Relaxed structures: P4/mmm TaRu(101) on Cmcm SrSn(111)

6 cells of TaRu(101) on 2 of SrSn(111), with [1-2-1] along [11-2]; the film is strained by +4.7% and −2.2% in the plane and −1.3% along its normal. The learned potential PET-MAD placed the film on the substrate, for up to three pairs of terminations. DFT then relaxed up to 6 Å on each side of the interface, with the rest of the substrate held and the rest of the film rigid, and the same atoms of each slab alone.

The interface (36 Ru, 16 Sn, 16 Sr and 36 Ta atoms), relaxed in r2SCAN+rVV10:
104
Lattice="-4.5804 6.4885 0 -8.5092 -6.4885 0 0 0 38.4" pbc="T T F"
Sn -9.339 -2.481 7.101
Sn -7.375 4.007 7.101
Sr -7.717 0.585 7.242
Sr -1.172 0.585 7.242
Sr -6.125 -3.301 7.927
Sr -4.161 3.188 7.927
Sn -10.97 -0.29 8.066
Sn -4.425 -0.29 8.066
Sn -9.329 0.781 10.28
Sn -2.784 0.781 10.28
Sr -9.605 -2.656 10.489
Sr -7.641 3.832 10.489
Sr -12.642 -0.14 11.199
Sr -6.098 -0.14 11.199
Sn -6.403 -3.566 11.397
Sn -4.438 2.922 11.397
Sn -11.288 -2.47 13.55
Sn -4.733 -2.513 13.587
Sr -9.71 0.54 13.853
Sr -3.159 0.565 13.899
Sn -6.417 -0.286 14.421
Sr -8.021 -3.275 14.503
Sr -6.071 3.207 14.48
Sn -4.531 6.227 14.453
Sr -3.051 4.246 16.994
Sr -5.039 -2.275 17.238
Sr -7.404 0.754 17.261
Sr -0.823 0.762 17.503
Sn -8.359 -2.512 17.913
Sn -4.11 0.941 17.9
Sn -10.596 0.984 17.915
Sn -6.324 4.018 17.913
Ta -7.177 -4.013 20.125
Ta -2.92 -0.78 20.07
Ta -4.622 4.647 20.139
Ta -10.095 -2.963 20.152
Ta -5.784 0.282 20.153
Ta -8.858 1.446 20.181
Ru -7.926 -1.131 20.319
Ru -11.02 -0.408 20.329
Ru -5.044 -2.408 20.445
Ru -3.675 2.09 20.402
Ru -6.73 2.833 20.393
Ru -0.81 0.884 20.484
Ta -6.522 -1.872 22.379
Ta -9.465 -0.771 22.375
Ta -12.412 0.318 22.392
Ta -2.26 1.37 22.429
Ta -5.212 2.473 22.424
Ta -8.171 3.569 22.401
Ru -8.679 -3.35 22.504
Ru -4.402 -0.145 22.503
Ru -7.332 0.835 22.52
Ru -10.266 1.808 22.48
Ru -3.096 4.098 22.521
Ru -6.03 5.085 22.479
Ru -5.059 -2.402 24.639
Ta -7.189 -4.004 24.68
Ta -10.116 -2.917 24.693
Ru -7.992 -1.269 24.685
Ta -2.929 -0.774 24.703
Ru -10.932 -0.274 24.66
Ta -5.852 0.309 24.69
Ru -0.778 0.821 24.655
Ta -8.829 1.419 24.684
Ru -3.728 1.959 24.689
Ru -6.686 2.955 24.651
Ta -4.583 4.662 24.69
Ru -8.612 -3.358 26.912
Ta -6.485 -1.736 26.912
Ta -9.43 -0.654 26.912
Ru -4.358 -0.114 26.912
Ta -12.375 0.427 26.912
Ru -7.303 0.968 26.912
Ta -2.23 1.508 26.912
Ru -10.248 2.049 26.912
Ta -5.175 2.59 26.912
Ta -8.12 3.671 26.912
Ru -3.048 4.212 26.912
Ru -5.993 5.293 26.912
Ru -4.997 -2.225 29.145
Ru -7.942 -1.144 29.145
Ru -10.887 -0.063 29.145
Ru -0.742 1.019 29.145
Ru -3.687 2.1 29.145
Ru -6.632 3.182 29.145
Ta -7.119 -3.855 29.171
Ta -10.065 -2.774 29.171
Ta -2.865 -0.611 29.171
Ta -5.81 0.47 29.171
Ta -8.755 1.552 29.171
Ta -4.5 4.796 29.171
Ru -8.587 -3.307 31.19
Ru -4.333 -0.063 31.19
Ru -7.278 1.019 31.19
Ru -10.223 2.1 31.19
Ru -3.023 4.263 31.19
Ru -5.968 5.344 31.19
Ta -6.463 -1.693 31.387
Ta -9.408 -0.611 31.387
Ta -12.353 0.47 31.387
Ta -2.208 1.552 31.387
Ta -5.153 2.633 31.387
Ta -8.098 3.714 31.387

The strained slab of P4/mmm TaRu(101) alone (36 Ru and 36 Ta atoms), relaxed in r2SCAN+rVV10:
72
Lattice="-4.5804 6.4885 0 -8.5092 -6.4885 0 0 0 25.6" pbc="T T F"
Ta -7.377 -4.451 7.123
Ta -10.322 -3.369 7.123
Ta -3.123 -1.206 7.123
Ta -6.068 -0.125 7.123
Ta -9.013 0.956 7.123
Ta -4.758 4.201 7.123
Ru -5.247 -2.825 7.357
Ru -8.192 -1.744 7.357
Ru -11.137 -0.662 7.357
Ru -0.993 0.419 7.357
Ru -3.938 1.501 7.357
Ru -6.883 2.582 7.357
Ru -8.853 -3.918 9.377
Ta -6.719 -2.297 9.374
Ta -9.664 -1.216 9.374
Ru -4.598 -0.673 9.377
Ta -12.609 -0.134 9.374
Ru -7.543 0.408 9.377
Ta -2.465 0.947 9.374
Ru -10.488 1.489 9.377
Ta -5.41 2.029 9.374
Ta -8.355 3.11 9.374
Ru -3.289 3.652 9.377
Ru -6.234 4.734 9.377
Ru -5.23 -2.847 11.517
Ru -8.175 -1.765 11.517
Ru -11.12 -0.684 11.517
Ru -0.976 0.398 11.517
Ru -3.921 1.479 11.517
Ru -6.866 2.56 11.517
Ta -7.397 -4.415 11.712
Ta -10.342 -3.333 11.712
Ta -3.142 -1.17 11.712
Ta -6.087 -0.089 11.712
Ta -9.032 0.992 11.712
Ta -4.777 4.237 11.712
Ru -8.634 -3.43 13.905
Ta -6.507 -1.808 13.905
Ta -9.452 -0.726 13.905
Ru -4.379 -0.186 13.905
Ta -12.397 0.355 13.905
Ru -7.324 0.896 13.905
Ta -2.252 1.437 13.905
Ru -10.269 1.977 13.905
Ta -5.197 2.518 13.905
Ta -8.142 3.599 13.905
Ru -3.07 4.14 13.905
Ru -6.015 5.221 13.905
Ru -5.019 -2.297 16.137
Ru -7.964 -1.216 16.137
Ru -10.909 -0.135 16.137
Ru -0.764 0.947 16.137
Ru -3.709 2.028 16.137
Ru -6.654 3.11 16.137
Ta -7.141 -3.927 16.164
Ta -10.086 -2.846 16.164
Ta -2.887 -0.683 16.164
Ta -5.832 0.398 16.164
Ta -8.777 1.48 16.164
Ta -4.522 4.724 16.164
Ru -8.609 -3.379 18.183
Ru -4.354 -0.134 18.183
Ru -7.299 0.947 18.183
Ru -10.244 2.028 18.183
Ru -3.045 4.191 18.183
Ru -5.99 5.273 18.183
Ta -6.485 -1.764 18.38
Ta -9.43 -0.683 18.38
Ta -12.375 0.398 18.38
Ta -2.23 1.48 18.38
Ta -5.175 2.561 18.38
Ta -8.12 3.643 18.38
